Relaxed surfaces of Sr2GaLiZn2N4 (P21/m)

Miller indices refer to the conventional cell with roughly a = 6.1 Å, b = 7.1 Å, c = 6.1 Å, beta = 90.5°. A slab's termination, or an adsorbate's site, needn't be the most stable one. Unless it was free, the lattice is the bulk crystal's, which may come from another functional.

A (102) slab (6 Ga, 6 Li, 24 N, 12 Sr and 12 Zn atoms), relaxed in r2SCAN:
60
Lattice="7.1188 0 0 0 13.6406 0 0 0 22.5949" pbc="T T F"
Li 1.78 9.117 7.743
Zn 3.663 2.49 8.123
Zn 7.016 2.49 8.123
Ga 5.339 9.34 8.23
Sr 5.339 12.48 8.332
N 1.78 3.314 8.408
Sr 0.014 5.501 8.396
Sr 3.545 5.501 8.396
N 3.663 10.256 8.441
N 7.016 10.256 8.441
N 5.339 3.511 8.519
Sr 1.78 12.074 8.467
N 0.083 0.592 8.813
N 3.476 0.592 8.813
N 1.78 7.301 8.79
N 5.339 7.508 8.753
Ga 1.78 1.479 9.372
Li 5.339 1.531 9.547
Zn 0.261 8.387 9.485
Zn 3.299 8.387 9.485
Li 1.78 3.812 10.401
Ga 5.339 3.851 10.539
Zn 3.693 10.703 10.535
Zn 6.985 10.703 10.535
N 3.67 4.801 11.042
N 7.008 4.801 11.042
N 1.78 11.514 11.049
Sr 5.339 6.987 11.244
N 5.339 11.717 11.183
Sr 0 13.609 11.297
Sr 3.559 13.609 11.297
N 1.78 1.862 11.412
Sr 1.78 6.592 11.351
N 5.339 2.065 11.546
N 0.111 8.777 11.553
N 3.448 8.777 11.553
Zn 0.134 2.876 12.06
Zn 3.426 2.876 12.06
Ga 1.78 9.727 12.056
Li 5.339 9.767 12.194
Li 1.78 12.047 13.048
Zn 3.82 5.192 13.11
Zn 6.858 5.192 13.11
Ga 5.339 12.1 13.223
N 1.78 6.07 13.842
N 5.339 6.278 13.805
N 3.643 12.986 13.782
N 7.036 12.986 13.782
Sr 5.339 1.505 14.128
N 1.78 10.068 14.076
N 0.103 3.322 14.153
N 3.456 3.322 14.153
Sr 3.574 8.078 14.199
Sr 7.105 8.078 14.199
N 5.339 10.265 14.187
Sr 1.78 1.098 14.263
Ga 1.78 4.238 14.365
Zn 0.103 11.088 14.472
Zn 3.456 11.088 14.472
Li 5.339 4.461 14.851

A (102) slab with H added as an adsorbate (6 Ga, 1 H, 6 Li, 24 N, 12 Sr and 12 Zn atoms), relaxed in r2SCAN with the first 36 atoms held:
61
Lattice="7.1188 0 0 0 13.6406 0 0 0 22.5949" pbc="T T F"
Li 1.78 9.117 6.493
Zn 3.663 2.49 6.873
Zn 7.016 2.49 6.873
Ga 5.339 9.34 6.98
Sr 0.014 5.501 7.146
Sr 3.545 5.501 7.146
Sr 5.339 12.48 7.082
N 1.78 3.314 7.158
N 3.663 10.256 7.191
N 7.016 10.256 7.191
Sr 1.78 12.074 7.217
N 5.339 3.511 7.269
N 1.78 7.301 7.54
N 5.339 7.508 7.503
N 0.083 0.592 7.563
N 3.476 0.592 7.563
Ga 1.78 1.479 8.122
Zn 0.261 8.387 8.235
Zn 3.299 8.387 8.235
Li 5.339 1.531 8.297
Li 1.78 3.812 9.151
Ga 5.339 3.851 9.289
Zn 3.693 10.703 9.285
Zn 6.985 10.703 9.285
N 3.67 4.801 9.792
N 7.008 4.801 9.792
N 1.78 11.514 9.799
N 5.339 11.717 9.933
Sr 5.339 6.987 9.994
Sr 0 13.609 10.047
Sr 3.559 13.609 10.047
Sr 1.78 6.592 10.101
N 1.78 1.862 10.162
N 5.339 2.065 10.296
N 0.111 8.777 10.303
N 3.448 8.777 10.303
Zn 0.145 2.912 10.789
Zn 3.411 2.858 10.776
Ga 1.779 9.708 10.801
Li 5.317 9.715 10.94
Zn 3.926 5.08 11.823
Li 1.784 12.022 11.842
Zn 6.89 5.227 11.872
Ga 5.429 12.046 11.94
N 3.673 12.955 12.548
N 7.042 12.999 12.547
N 1.675 6.1 12.607
N 5.321 6.261 12.571
N 1.771 10.055 12.826
Sr 5.365 1.637 12.853
N 0.123 3.337 12.904
N 3.433 3.321 12.885
N 5.398 10.294 12.935
Sr 1.698 1.226 13.02
Sr 7.043 8.118 12.977
Ga 1.792 4.29 13.146
Sr 3.464 7.83 13.063
Zn 3.527 10.772 13.166
Zn 0.16 11.144 13.346
H 3.861 13.053 13.558
Li 5.437 4.563 13.71

A (102) slab with H added as an adsorbate (6 Ga, 1 H, 6 Li, 24 N, 12 Sr and 12 Zn atoms), relaxed in r2SCAN with the first 36 atoms held:
61
Lattice="7.1188 0 0 0 13.6406 0 0 0 22.5949" pbc="T T F"
Li 1.78 9.117 6.493
Zn 3.663 2.49 6.873
Zn 7.016 2.49 6.873
Ga 5.339 9.34 6.98
Sr 0.014 5.501 7.146
Sr 3.545 5.501 7.146
Sr 5.339 12.48 7.082
N 1.78 3.314 7.158
N 3.663 10.256 7.191
N 7.016 10.256 7.191
Sr 1.78 12.074 7.217
N 5.339 3.511 7.269
N 1.78 7.301 7.54
N 5.339 7.508 7.503
N 0.083 0.592 7.563
N 3.476 0.592 7.563
Ga 1.78 1.479 8.122
Zn 0.261 8.387 8.235
Zn 3.299 8.387 8.235
Li 5.339 1.531 8.297
Li 1.78 3.812 9.151
Ga 5.339 3.851 9.289
Zn 3.693 10.703 9.285
Zn 6.985 10.703 9.285
N 3.67 4.801 9.792
N 7.008 4.801 9.792
N 1.78 11.514 9.799
N 5.339 11.717 9.933
Sr 5.339 6.987 9.994
Sr 0 13.609 10.047
Sr 3.559 13.609 10.047
Sr 1.78 6.592 10.101
N 1.78 1.862 10.162
N 5.339 2.065 10.296
N 0.111 8.777 10.303
N 3.448 8.777 10.303
Zn 0.126 2.891 10.762
Zn 3.413 2.853 10.822
Ga 1.776 9.725 10.805
Li 5.338 9.758 10.941
Zn 3.903 5.129 11.765
Li 1.782 12.038 11.79
Zn 6.909 5.233 11.935
Ga 5.349 12.083 11.96
N 3.667 12.996 12.537
N 7.039 12.996 12.537
N 1.692 6.083 12.595
N 5.311 6.255 12.594
N 1.78 10.079 12.827
Sr 5.316 1.435 12.879
N 0.325 3.243 12.899
N 3.528 3.363 12.913
Sr 3.535 8.072 12.948
N 5.344 10.271 12.935
Sr 7.074 8.109 12.996
Sr 1.812 1.044 13.092
Zn 0.111 11.106 13.24
Zn 3.465 11.087 13.23
Ga 1.93 4.348 13.347
H 6.76 3.475 13.628
Li 4.777 4.787 13.889
